Relaxed structures from a DFT study of NMe3 adsorbed on amorphous SiO2 with 4.1 OH per nm²

They can include metastable forms and reference structures, such as a clean host or a free molecule. Learned potentials proposed many of the starting structures, and made any amorphous part.

A slab (C3H21NO60Si29), relaxed in r2SCAN+rVV10 with the first 34 atoms held:
114
Lattice="12.0481 0 0 -0.1842 12.0409 0 0 0 32" pbc="T T F"
H 6.495 8.504 5
H 1.397 2.37 5.221
H 5.891 4.253 5.189
H 11.44 11.547 5.236
O 0.269 11.591 5.618
O 0.771 2.226 5.933
O 8.161 3.645 6.092
H 10.633 4.226 6.212
Si 6.606 3.958 6.436
Si 6.571 8.685 6.449
Si 0.771 0.764 6.654
O 7.192 10.182 6.744
H 2.94 4.14 6.884
Si 9.444 3.98 7.027
O 5.941 2.668 7.147
O 7.549 7.546 7.092
O 5.076 8.57 7.086
O 2.237 0.405 7.21
O 6.488 5.182 7.481
O 9.145 0.083 7.704
O 11.695 0.874 7.784
O 9.067 5.368 7.81
O 3.884 10.753 7.875
O 9.703 2.679 7.951
Si 7.654 6.183 7.968
Si 7.948 10.878 8
Si 3.326 0.06 8.346
Si 10.2 1.178 8.301
Si 4.285 9.267 8.312
O 8.806 9.659 8.647
O 2.967 8.441 8.835
O 6.863 11.426 9.101
O 5.329 9.28 9.562
O 2.308 11.819 9.685
Si 3.019 4.292 8.329
O 3.025 5.888 8.456
O 4.472 1.162 8.661
Si 5.369 2.512 8.669
O 4.385 3.741 8.992
O 1.808 3.589 9.152
O 7.312 6.419 9.532
Si 2.858 7.018 9.566
O 6.535 2.617 9.805
O 10.353 1.096 9.903
Si 9.19 9.461 10.213
O 1.411 6.79 10.258
O 10.679 9.984 10.484
O 11.726 3.273 10.551
O 4.138 7.027 10.575
Si 1.292 3.312 10.663
O 8.995 7.949 10.709
Si 7.107 11.488 10.705
O 9.044 3.173 10.797
Si 10.453 2.357 10.923
Si 4.966 8.398 10.911
O 7.976 0.855 11.027
Si 7.608 2.426 11.01
Si 7.655 7.066 10.968
Si 2 0.279 11.137
O 8.172 10.351 11.106
O 1.942 1.917 11.227
O 0.321 11.785 11.357
O 6.409 7.988 11.498
O 1.682 4.579 11.635
Si 1.155 6.133 11.722
O 5.865 11.336 11.733
Si 11.431 10.557 11.79
O 3.974 9.258 11.85
O 7.938 6.015 12.151
O 11.695 6.2 12.29
O 0.256 9.316 12.334
O 2.742 11.616 12.273
O 10.744 1.811 12.412
O 7.104 2.736 12.515
O 1.971 7.155 12.709
O 10.365 11.19 12.865
Si 3.359 10.268 12.955
Si 1.162 8.433 13.356
H 7.954 10.293 13.393
Si 5.945 11.274 13.386
Si 10.292 0.664 13.45
Si 8.294 6.38 13.714
O 9.703 7.202 13.702
O 8.745 0.935 13.788
H 2.089 3.669 13.837
Si 11.188 6.556 13.838
Si 7.382 1.848 13.875
O 2.279 9.478 13.882
O 7.109 10.237 13.855
O 4.552 10.692 13.941
O 6.229 0.719 13.981
H 6.983 8.156 14.176
H 0.971 2.403 14.401
O 7.119 7.229 14.415
O 0.141 7.754 14.408
O 8.535 5.011 14.557
C 1.727 3.124 14.706
O 11.23 0.849 14.771
H 9.502 4.904 14.771
O 11.174 5.266 14.754
H 7.694 3.677 15.049
H 2.409 5.646 15.123
H 2.563 2.604 15.182
O 7.323 2.773 15.171
H 0.194 4.616 15.166
H 11.336 0.075 15.328
N 1.12 4.077 15.656
C 2.071 5.142 16.028
H 11.913 2.639 16.508
H 2.93 4.717 16.549
H 1.561 5.861 16.667
C 0.585 3.384 16.841
H 1.394 2.901 17.392
H 0.086 4.114 17.477

A slab (C3H21NO60Si29), relaxed in r2SCAN+rVV10 with the first 34 atoms held:
114
Lattice="12.0481 0 0 -0.1842 12.0409 0 0 0 32" pbc="T T F"
H 6.495 8.504 5
H 1.397 2.37 5.221
H 5.891 4.253 5.189
H 11.44 11.547 5.236
O 0.269 11.591 5.618
O 0.771 2.226 5.933
O 8.161 3.645 6.092
H 10.633 4.226 6.212
Si 6.606 3.958 6.436
Si 6.571 8.685 6.449
Si 0.771 0.764 6.654
O 7.192 10.182 6.744
H 2.94 4.14 6.884
Si 9.444 3.98 7.027
O 5.941 2.668 7.147
O 7.549 7.546 7.092
O 5.076 8.57 7.086
O 2.237 0.405 7.21
O 6.488 5.182 7.481
O 9.145 0.083 7.704
O 11.695 0.874 7.784
O 9.067 5.368 7.81
O 3.884 10.753 7.875
O 9.703 2.679 7.951
Si 7.654 6.183 7.968
Si 7.948 10.878 8
Si 3.326 0.06 8.346
Si 10.2 1.178 8.301
Si 4.285 9.267 8.312
O 8.806 9.659 8.647
O 2.967 8.441 8.835
O 6.863 11.426 9.101
O 5.329 9.28 9.562
O 2.308 11.819 9.685
Si 3.019 4.292 8.329
O 3.025 5.888 8.456
O 4.472 1.162 8.661
Si 5.369 2.512 8.669
O 4.386 3.742 8.992
O 1.808 3.589 9.152
O 7.312 6.419 9.532
Si 2.858 7.018 9.566
O 6.535 2.617 9.805
O 10.353 1.095 9.903
Si 9.19 9.461 10.213
O 1.411 6.79 10.258
O 10.679 9.984 10.484
O 11.726 3.273 10.551
O 4.138 7.028 10.575
Si 1.292 3.312 10.663
O 8.995 7.949 10.709
Si 7.107 11.488 10.705
O 9.044 3.173 10.796
Si 10.453 2.357 10.923
Si 4.966 8.398 10.911
O 7.976 0.855 11.027
Si 7.608 2.426 11.01
Si 7.655 7.066 10.968
Si 2 0.28 11.137
O 8.173 10.351 11.106
O 1.943 1.917 11.227
O 0.321 11.786 11.357
O 6.409 7.988 11.498
O 1.682 4.579 11.635
Si 1.155 6.133 11.722
O 5.865 11.337 11.733
Si 11.432 10.557 11.789
O 3.975 9.258 11.85
O 7.938 6.016 12.151
O 11.695 6.2 12.29
O 0.258 9.316 12.333
O 2.742 11.616 12.273
O 10.744 1.811 12.412
O 7.105 2.736 12.515
O 1.971 7.155 12.709
O 10.366 11.19 12.865
Si 3.359 10.268 12.955
Si 1.163 8.434 13.356
H 7.955 10.293 13.394
Si 5.945 11.274 13.385
Si 10.293 0.664 13.45
Si 8.294 6.381 13.714
O 9.703 7.203 13.702
O 8.746 0.935 13.788
H 2.089 3.674 13.839
Si 11.188 6.557 13.838
Si 7.383 1.848 13.875
O 2.279 9.478 13.882
O 7.109 10.237 13.855
O 4.552 10.693 13.941
O 6.23 0.719 13.981
H 6.984 8.158 14.176
H 0.972 2.405 14.399
O 7.119 7.231 14.414
O 0.14 7.755 14.408
O 8.535 5.013 14.559
C 1.727 3.126 14.706
O 11.231 0.848 14.771
H 9.501 4.906 14.772
O 11.174 5.267 14.755
H 7.694 3.678 15.049
H 2.407 5.647 15.132
H 2.563 2.607 15.181
O 7.324 2.773 15.171
H 0.191 4.617 15.168
H 11.346 0.071 15.321
N 1.118 4.076 15.657
C 2.067 5.14 16.034
H 11.91 2.635 16.503
H 2.926 4.714 16.556
H 1.557 5.857 16.674
C 0.581 3.38 16.84
H 1.39 2.895 17.391
H 0.082 4.107 17.478

A slab (C3H21NO60Si29), relaxed in r2SCAN+rVV10 with the first 34 atoms held:
114
Lattice="12.0481 0 0 -0.1842 12.0409 0 0 0 32" pbc="T T F"
H 6.495 8.504 5
H 1.397 2.37 5.221
H 5.891 4.253 5.189
H 11.44 11.547 5.236
O 0.269 11.591 5.618
O 0.771 2.226 5.933
O 8.161 3.645 6.092
H 10.633 4.226 6.212
Si 6.606 3.958 6.436
Si 6.571 8.685 6.449
Si 0.771 0.764 6.654
O 7.192 10.182 6.744
H 2.94 4.14 6.884
Si 9.444 3.98 7.027
O 5.941 2.668 7.147
O 7.549 7.546 7.092
O 5.076 8.57 7.086
O 2.237 0.405 7.21
O 6.488 5.182 7.481
O 9.145 0.083 7.704
O 11.695 0.874 7.784
O 9.067 5.368 7.81
O 3.884 10.753 7.875
O 9.703 2.679 7.951
Si 7.654 6.183 7.968
Si 7.948 10.878 8
Si 3.326 0.06 8.346
Si 10.2 1.178 8.301
Si 4.285 9.267 8.312
O 8.806 9.659 8.647
O 2.967 8.441 8.835
O 6.863 11.426 9.101
O 5.329 9.28 9.562
O 2.308 11.819 9.685
Si 3.02 4.292 8.329
O 3.026 5.888 8.455
O 4.472 1.162 8.661
Si 5.369 2.512 8.669
O 4.385 3.741 8.992
O 1.808 3.589 9.151
O 7.312 6.419 9.532
Si 2.859 7.018 9.566
O 6.535 2.617 9.805
O 10.352 1.095 9.903
Si 9.19 9.46 10.213
O 1.411 6.789 10.256
O 10.679 9.984 10.484
O 11.726 3.272 10.551
O 4.138 7.027 10.575
Si 1.292 3.312 10.662
O 8.995 7.949 10.709
Si 7.107 11.488 10.705
O 9.043 3.173 10.797
Si 10.453 2.357 10.923
Si 4.966 8.398 10.911
O 7.976 0.855 11.027
Si 7.608 2.426 11.011
Si 7.655 7.066 10.968
Si 2 0.279 11.137
O 8.172 10.351 11.106
O 1.943 1.917 11.227
O 0.32 11.787 11.356
O 6.408 7.987 11.499
O 1.682 4.58 11.633
Si 1.154 6.134 11.72
O 5.865 11.336 11.733
Si 11.431 10.557 11.789
O 3.974 9.258 11.85
O 7.938 6.014 12.15
O 11.695 6.201 12.287
O 0.258 9.317 12.332
O 2.741 11.615 12.273
O 10.743 1.81 12.413
O 7.104 2.736 12.515
O 1.971 7.155 12.707
O 10.365 11.19 12.865
Si 3.359 10.268 12.955
Si 1.163 8.433 13.355
H 7.953 10.292 13.393
Si 5.945 11.273 13.385
Si 10.291 0.663 13.45
Si 8.296 6.376 13.714
O 9.704 7.199 13.703
O 8.744 0.934 13.787
H 2.088 3.637 13.805
Si 11.19 6.554 13.836
Si 7.381 1.847 13.875
O 2.279 9.477 13.882
O 7.108 10.236 13.855
O 4.551 10.692 13.94
O 6.228 0.718 13.981
H 6.983 8.15 14.178
H 0.967 2.382 14.388
O 7.12 7.223 14.416
O 0.141 7.753 14.406
O 8.539 5.006 14.555
C 1.73 3.101 14.68
O 11.181 5.261 14.749
O 11.228 0.848 14.772
H 9.506 4.899 14.767
H 7.696 3.675 15.05
H 0.205 4.606 15.146
H 2.425 5.625 15.065
H 2.565 2.582 15.155
O 7.322 2.772 15.171
H 11.334 0.075 15.329
N 1.136 4.067 15.627
C 2.095 5.131 15.978
H 11.933 2.642 16.506
H 2.959 4.707 16.493
H 1.596 5.858 16.616
C 0.611 3.387 16.825
H 1.425 2.907 17.372
H 0.122 4.125 17.459

A slab (C3H21NO60Si29), relaxed in r2SCAN+rVV10 with the first 34 atoms held:
114
Lattice="12.0481 0 0 -0.1842 12.0409 0 0 0 32" pbc="T T F"
H 6.495 8.504 5
H 1.397 2.37 5.221
H 5.891 4.253 5.189
H 11.44 11.547 5.236
O 0.269 11.591 5.618
O 0.771 2.226 5.933
O 8.161 3.645 6.092
H 10.633 4.226 6.212
Si 6.606 3.958 6.436
Si 6.571 8.685 6.449
Si 0.771 0.764 6.654
O 7.192 10.182 6.744
H 2.94 4.14 6.884
Si 9.444 3.98 7.027
O 5.941 2.668 7.147
O 7.549 7.546 7.092
O 5.076 8.57 7.086
O 2.237 0.405 7.21
O 6.488 5.182 7.481
O 9.145 0.083 7.704
O 11.695 0.874 7.784
O 9.067 5.368 7.81
O 3.884 10.753 7.875
O 9.703 2.679 7.951
Si 7.654 6.183 7.968
Si 7.948 10.878 8
Si 3.326 0.06 8.346
Si 10.2 1.178 8.301
Si 4.285 9.267 8.312
O 8.806 9.659 8.647
O 2.967 8.441 8.835
O 6.863 11.426 9.101
O 5.329 9.28 9.562
O 2.308 11.819 9.685
Si 3.019 4.293 8.329
O 3.025 5.888 8.456
O 4.472 1.162 8.661
Si 5.369 2.512 8.669
O 4.384 3.741 8.992
O 1.807 3.59 9.151
O 7.312 6.42 9.532
Si 2.858 7.018 9.566
O 6.535 2.618 9.804
O 10.352 1.096 9.903
Si 9.19 9.461 10.214
O 1.41 6.79 10.257
O 10.678 9.985 10.485
O 11.726 3.272 10.552
O 4.138 7.028 10.576
Si 1.292 3.313 10.663
O 8.994 7.95 10.71
Si 7.106 11.489 10.705
O 9.043 3.174 10.797
Si 10.453 2.357 10.924
Si 4.966 8.398 10.912
O 7.975 0.856 11.026
Si 7.608 2.427 11.01
Si 7.655 7.066 10.968
Si 2 0.281 11.137
O 8.172 10.351 11.107
O 1.943 1.918 11.227
O 0.32 11.789 11.356
O 6.408 7.987 11.499
O 1.681 4.581 11.634
Si 1.153 6.135 11.721
O 5.865 11.337 11.733
O 3.974 9.259 11.85
Si 11.432 10.559 11.789
O 7.938 6.014 12.15
O 11.694 6.203 12.289
O 0.261 9.319 12.329
O 2.741 11.617 12.273
O 10.742 1.81 12.413
O 7.103 2.736 12.514
O 1.97 7.156 12.709
O 10.367 11.19 12.867
Si 3.359 10.269 12.955
Si 1.163 8.436 13.354
H 7.952 10.291 13.393
Si 5.945 11.274 13.386
Si 10.29 0.664 13.451
Si 8.296 6.376 13.714
O 9.702 7.202 13.703
O 8.741 0.931 13.784
H 2.061 3.628 13.812
Si 11.188 6.559 13.838
Si 7.38 1.847 13.874
O 2.279 9.479 13.882
O 7.108 10.237 13.856
O 4.551 10.693 13.941
O 6.226 0.72 13.982
H 6.98 8.147 14.179
H 0.938 2.389 14.423
O 7.118 7.221 14.417
O 0.138 7.76 14.405
O 8.541 5.006 14.554
C 1.711 3.104 14.697
O 11.221 0.852 14.775
H 9.508 4.902 14.77
O 11.18 5.27 14.756
H 7.697 3.675 15.049
H 2.438 5.621 15.048
H 2.549 2.583 15.166
O 7.324 2.772 15.171
H 0.206 4.622 15.161
H 11.329 0.082 15.336
N 1.137 4.084 15.641
C 2.109 5.144 15.97
H 2.973 4.719 16.485
H 11.931 2.681 16.55
H 1.623 5.885 16.602
C 0.62 3.422 16.853
H 1.436 2.94 17.395
H 0.145 4.171 17.485

A slab (C3H21NO60Si29), relaxed in r2SCAN+rVV10 with the first 34 atoms held:
114
Lattice="12.0481 0 0 -0.1842 12.0409 0 0 0 32" pbc="T T F"
H 6.495 8.504 5
H 1.397 2.37 5.221
H 5.891 4.253 5.189
H 11.44 11.547 5.236
O 0.269 11.591 5.618
O 0.771 2.226 5.933
O 8.161 3.645 6.092
H 10.633 4.226 6.212
Si 6.606 3.958 6.436
Si 6.571 8.685 6.449
Si 0.771 0.764 6.654
O 7.192 10.182 6.744
H 2.94 4.14 6.884
Si 9.444 3.98 7.027
O 5.941 2.668 7.147
O 7.549 7.546 7.092
O 5.076 8.57 7.086
O 2.237 0.405 7.21
O 6.488 5.182 7.481
O 9.145 0.083 7.704
O 11.695 0.874 7.784
O 9.067 5.368 7.81
O 3.884 10.753 7.875
O 9.703 2.679 7.951
Si 7.654 6.183 7.968
Si 7.948 10.878 8
Si 3.326 0.06 8.346
Si 10.2 1.178 8.301
Si 4.285 9.267 8.312
O 8.806 9.659 8.647
O 2.967 8.441 8.835
O 6.863 11.426 9.101
O 5.329 9.28 9.562
O 2.308 11.819 9.685
Si 3.027 4.298 8.331
O 3.041 5.894 8.46
O 4.468 1.162 8.657
Si 5.367 2.507 8.659
O 4.392 3.741 8.997
O 1.817 3.608 9.162
O 7.318 6.42 9.534
Si 2.851 7.02 9.571
O 6.554 2.594 9.764
O 10.366 1.105 9.901
Si 9.187 9.47 10.22
O 1.4 6.777 10.255
O 11.735 3.292 10.541
O 10.659 10.021 10.524
O 4.125 7.034 10.593
Si 1.3 3.325 10.673
O 9.005 7.952 10.709
Si 7.108 11.493 10.705
O 9.045 3.183 10.764
Si 10.459 2.376 10.912
Si 4.97 8.403 10.914
O 8.002 0.849 11.028
Si 7.62 2.417 10.972
Si 7.668 7.066 10.97
Si 2.002 0.288 11.138
O 8.147 10.334 11.107
O 1.959 1.928 11.222
O 0.322 11.808 11.376
O 6.406 7.97 11.501
O 1.692 4.589 11.654
Si 1.151 6.14 11.732
O 5.861 11.362 11.727
Si 11.395 10.617 11.835
O 3.995 9.269 11.861
O 7.954 6.015 12.151
O 11.7 6.176 12.333
O 2.76 11.632 12.265
O 10.733 1.858 12.405
O 7.045 2.755 12.434
O 0.204 9.367 12.399
H 5.009 4.368 12.502
O 1.954 7.202 12.686
O 10.324 11.287 12.881
Si 3.377 10.29 12.958
H 3.765 5.429 13.224
C 4.764 5.014 13.342
H 5.487 5.823 13.418
Si 1.155 8.474 13.368
Si 5.957 11.32 13.382
Si 10.276 0.756 13.495
H 8.006 10.403 13.479
H 4.036 2.491 13.666
Si 8.306 6.334 13.732
O 9.707 7.173 13.742
O 6.229 0.774 13.948
O 8.747 1.123 13.863
Si 7.335 1.968 13.871
Si 11.205 6.586 13.862
O 2.294 9.498 13.877
O 7.129 10.299 13.866
O 4.57 10.722 13.94
H 7.047 8.166 14.184
O 7.124 7.226 14.4
O 0.163 7.755 14.425
C 3.826 3.103 14.542
H 2.818 3.514 14.475
N 4.806 4.215 14.593
O 8.567 4.998 14.563
H 5.788 3.755 14.718
O 11.225 0.807 14.803
H 7.933 4.195 14.768
O 11.278 5.307 14.843
O 7.121 3.039 15.006
H 10.389 4.924 14.969
H 11.101 1.534 15.416
H 3.935 2.496 15.438
H 3.603 5.524 15.729
C 4.598 5.079 15.779
H 5.358 5.857 15.774
H 4.693 4.468 16.674

A slab (C3H21NO60Si29), relaxed in r2SCAN+rVV10 with the first 34 atoms held:
114
Lattice="12.0481 0 0 -0.1842 12.0409 0 0 0 32" pbc="T T F"
H 6.495 8.504 5
H 1.397 2.37 5.221
H 5.891 4.253 5.189
H 11.44 11.547 5.236
O 0.269 11.591 5.618
O 0.771 2.226 5.933
O 8.161 3.645 6.092
H 10.633 4.226 6.212
Si 6.606 3.958 6.436
Si 6.571 8.685 6.449
Si 0.771 0.764 6.654
O 7.192 10.182 6.744
H 2.94 4.14 6.884
Si 9.444 3.98 7.027
O 5.941 2.668 7.147
O 7.549 7.546 7.092
O 5.076 8.57 7.086
O 2.237 0.405 7.21
O 6.488 5.182 7.481
O 9.145 0.083 7.704
O 11.695 0.874 7.784
O 9.067 5.368 7.81
O 3.884 10.753 7.875
O 9.703 2.679 7.951
Si 7.654 6.183 7.968
Si 7.948 10.878 8
Si 3.326 0.06 8.346
Si 10.2 1.178 8.301
Si 4.285 9.267 8.312
O 8.806 9.659 8.647
O 2.967 8.441 8.835
O 6.863 11.426 9.101
O 5.329 9.28 9.562
O 2.308 11.819 9.685
Si 3.02 4.292 8.329
O 3.026 5.888 8.455
O 4.472 1.162 8.661
Si 5.369 2.512 8.669
O 4.385 3.741 8.992
O 1.808 3.59 9.151
O 7.312 6.42 9.532
Si 2.859 7.018 9.565
O 6.535 2.617 9.804
O 10.352 1.095 9.903
Si 9.19 9.461 10.214
O 1.411 6.789 10.255
O 10.678 9.984 10.485
O 11.726 3.272 10.551
O 4.138 7.027 10.575
Si 1.292 3.312 10.662
O 8.994 7.95 10.71
Si 7.106 11.488 10.705
O 9.043 3.173 10.797
Si 10.453 2.357 10.924
Si 4.966 8.398 10.911
O 7.976 0.855 11.027
Si 7.608 2.426 11.011
Si 7.655 7.066 10.968
Si 2 0.28 11.137
O 8.172 10.35 11.106
O 1.943 1.917 11.226
O 0.32 11.787 11.356
O 6.408 7.987 11.499
O 1.681 4.58 11.633
Si 1.154 6.134 11.72
O 5.865 11.336 11.733
O 3.974 9.258 11.85
Si 11.431 10.558 11.79
O 7.939 6.013 12.149
O 11.694 6.202 12.286
O 0.258 9.318 12.332
O 2.74 11.615 12.273
O 10.744 1.811 12.413
O 7.103 2.736 12.515
O 1.97 7.155 12.706
O 10.365 11.191 12.865
Si 3.358 10.268 12.955
Si 1.162 8.433 13.355
H 7.952 10.29 13.391
Si 5.945 11.273 13.385
Si 10.29 0.664 13.451
Si 8.297 6.373 13.713
O 9.704 7.198 13.703
O 8.743 0.934 13.787
H 2.079 3.622 13.798
Si 11.19 6.554 13.836
Si 7.38 1.847 13.875
O 2.279 9.477 13.882
O 7.108 10.236 13.855
O 4.551 10.692 13.94
O 6.228 0.718 13.981
H 6.982 8.145 14.179
H 0.961 2.375 14.406
O 7.12 7.218 14.417
O 0.14 7.754 14.406
O 8.542 5.003 14.553
C 1.728 3.096 14.682
O 11.183 5.261 14.749
O 11.226 0.85 14.773
H 9.509 4.897 14.765
H 2.433 5.622 15.034
H 7.696 3.674 15.05
H 0.213 4.607 15.146
H 2.568 2.58 15.155
O 7.32 2.772 15.171
H 11.325 0.079 15.335
N 1.145 4.073 15.624
C 2.11 5.139 15.955
H 11.947 2.661 16.531
H 2.978 4.718 16.466
H 1.619 5.874 16.59
C 0.63 3.408 16.834
H 1.449 2.931 17.378
H 0.149 4.153 17.466

A slab (C3H21NO60Si29), relaxed in r2SCAN+rVV10 with the first 34 atoms held:
114
Lattice="12.0481 0 0 -0.1842 12.0409 0 0 0 32" pbc="T T F"
H 6.495 8.504 5
H 1.397 2.37 5.221
H 5.891 4.253 5.189
H 11.44 11.547 5.236
O 0.269 11.591 5.618
O 0.771 2.226 5.933
O 8.161 3.645 6.092
H 10.633 4.226 6.212
Si 6.606 3.958 6.436
Si 6.571 8.685 6.449
Si 0.771 0.764 6.654
O 7.192 10.182 6.744
H 2.94 4.14 6.884
Si 9.444 3.98 7.027
O 5.941 2.668 7.147
O 7.549 7.546 7.092
O 5.076 8.57 7.086
O 2.237 0.405 7.21
O 6.488 5.182 7.481
O 9.145 0.083 7.704
O 11.695 0.874 7.784
O 9.067 5.368 7.81
O 3.884 10.753 7.875
O 9.703 2.679 7.951
Si 7.654 6.183 7.968
Si 7.948 10.878 8
Si 3.326 0.06 8.346
Si 10.2 1.178 8.301
Si 4.285 9.267 8.312
O 8.806 9.659 8.647
O 2.967 8.441 8.835
O 6.863 11.426 9.101
O 5.329 9.28 9.562
O 2.308 11.819 9.685
Si 3.015 4.292 8.33
O 3.016 5.888 8.458
O 4.472 1.163 8.661
Si 5.367 2.514 8.668
O 4.383 3.744 8.99
O 1.805 3.588 9.153
O 7.317 6.419 9.534
Si 2.852 7.019 9.568
O 6.535 2.623 9.8
O 10.348 1.091 9.902
Si 9.194 9.469 10.215
O 1.406 6.787 10.266
O 10.681 9.992 10.495
O 11.729 3.265 10.558
O 4.135 7.027 10.575
Si 1.296 3.309 10.668
O 8.997 7.957 10.712
Si 7.106 11.49 10.705
O 9.046 3.174 10.792
Si 10.453 2.351 10.925
Si 4.963 8.398 10.91
O 7.963 0.861 11.036
Si 7.607 2.434 11.006
Si 7.655 7.075 10.966
Si 2.01 0.281 11.14
O 8.177 10.359 11.105
O 1.953 1.916 11.225
O 0.332 11.784 11.364
O 6.407 7.991 11.495
O 1.689 4.575 11.637
Si 1.166 6.126 11.732
O 5.864 11.327 11.731
O 3.972 9.257 11.849
Si 11.431 10.569 11.802
O 7.94 6.033 12.16
O 11.708 6.168 12.326
O 0.242 9.316 12.349
O 2.759 11.619 12.27
O 10.729 1.803 12.413
O 7.102 2.76 12.509
O 1.971 7.168 12.705
O 10.374 11.215 12.873
Si 3.367 10.272 12.956
Si 1.171 8.447 13.359
Si 5.947 11.281 13.383
Si 10.277 0.673 13.474
H 7.994 10.372 13.472
Si 8.278 6.422 13.718
O 9.714 7.195 13.719
O 8.725 0.953 13.799
Si 11.201 6.58 13.847
Si 7.361 1.863 13.864
O 2.286 9.486 13.882
O 7.122 10.263 13.868
O 4.565 10.68 13.941
O 6.209 0.735 13.959
H 2.051 3.641 14.206
H 7.012 8.243 14.16
O 7.126 7.312 14.397
O 0.163 7.751 14.421
H 2.521 5.325 14.505
O 8.465 5.059 14.591
O 11.158 0.789 14.833
O 11.166 5.305 14.819
H 9.402 4.928 14.854
H 7.622 3.701 15.045
C 2.335 4.359 14.975
O 7.304 2.781 15.169
H 0.029 4.938 15.28
H 3.261 4.02 15.456
H 10.729 1.222 15.573
H 0.744 2.461 15.812
N 1.246 4.489 15.949
H 1.712 6.469 16.45
C 0.965 3.199 16.582
C 1.56 5.512 16.949
H 1.822 2.849 17.171
H 0.103 3.303 17.243
H 2.465 5.253 17.512
H 0.724 5.609 17.641

A slab (C3H21NO60Si29), relaxed in r2SCAN+rVV10 with the first 34 atoms held:
114
Lattice="12.0481 0 0 -0.1842 12.0409 0 0 0 32" pbc="T T F"
H 6.495 8.504 5
H 1.397 2.37 5.221
H 5.891 4.253 5.189
H 11.44 11.547 5.236
O 0.269 11.591 5.618
O 0.771 2.226 5.933
O 8.161 3.645 6.092
H 10.633 4.226 6.212
Si 6.606 3.958 6.436
Si 6.571 8.685 6.449
Si 0.771 0.764 6.654
O 7.192 10.182 6.744
H 2.94 4.14 6.884
Si 9.444 3.98 7.027
O 5.941 2.668 7.147
O 7.549 7.546 7.092
O 5.076 8.57 7.086
O 2.237 0.405 7.21
O 6.488 5.182 7.481
O 9.145 0.083 7.704
O 11.695 0.874 7.784
O 9.067 5.368 7.81
O 3.884 10.753 7.875
O 9.703 2.679 7.951
Si 7.654 6.183 7.968
Si 7.948 10.878 8
Si 3.326 0.06 8.346
Si 10.2 1.178 8.301
Si 4.285 9.267 8.312
O 8.806 9.659 8.647
O 2.967 8.441 8.835
O 6.863 11.426 9.101
O 5.329 9.28 9.562
O 2.308 11.819 9.685
Si 3.019 4.292 8.329
O 3.024 5.888 8.456
O 4.472 1.162 8.661
Si 5.369 2.512 8.669
O 4.386 3.742 8.991
O 1.809 3.589 9.153
O 7.312 6.419 9.532
Si 2.858 7.018 9.566
O 6.535 2.617 9.805
O 10.353 1.095 9.903
Si 9.19 9.46 10.213
O 1.411 6.789 10.259
O 10.68 9.982 10.484
O 11.726 3.272 10.551
O 4.138 7.027 10.575
Si 1.293 3.312 10.664
O 8.994 7.949 10.709
Si 7.107 11.488 10.705
O 9.044 3.173 10.796
Si 10.454 2.357 10.923
Si 4.966 8.398 10.911
O 7.976 0.855 11.027
Si 7.609 2.426 11.01
Si 7.654 7.066 10.968
Si 2 0.279 11.137
O 8.173 10.351 11.106
O 1.943 1.916 11.228
O 0.32 11.785 11.356
O 6.408 7.988 11.498
O 1.682 4.578 11.636
Si 1.155 6.133 11.723
O 5.866 11.337 11.733
Si 11.432 10.556 11.789
O 3.974 9.258 11.85
O 7.937 6.016 12.151
O 11.695 6.2 12.29
O 0.259 9.315 12.332
O 2.741 11.615 12.273
O 10.743 1.81 12.412
O 7.106 2.735 12.516
O 1.971 7.153 12.711
O 10.366 11.188 12.864
Si 3.359 10.268 12.956
Si 10.293 0.662 13.449
Si 1.163 8.433 13.356
H 7.955 10.295 13.396
Si 5.945 11.274 13.386
Si 8.292 6.383 13.714
O 9.702 7.203 13.701
O 8.745 0.931 13.787
Si 11.187 6.557 13.837
Si 7.384 1.846 13.875
H 2.093 3.685 13.853
O 2.279 9.478 13.882
O 7.109 10.236 13.855
O 4.552 10.692 13.94
O 6.23 0.719 13.982
H 6.983 8.162 14.174
H 0.972 2.409 14.391
O 7.118 7.235 14.413
O 0.139 7.755 14.407
O 8.531 5.015 14.56
C 1.724 3.129 14.711
O 11.231 0.846 14.77
H 9.497 4.907 14.773
O 11.171 5.267 14.755
H 7.695 3.677 15.049
H 2.556 2.606 15.19
O 7.329 2.771 15.172
H 0.181 4.616 15.171
H 2.399 5.645 15.17
H 11.339 0.072 15.325
N 1.105 4.069 15.666
C 2.05 5.129 16.063
H 11.888 2.62 16.485
H 2.904 4.698 16.589
H 1.533 5.84 16.706
C 0.556 3.361 16.837
H 1.359 2.871 17.391
H 0.05 4.082 17.477
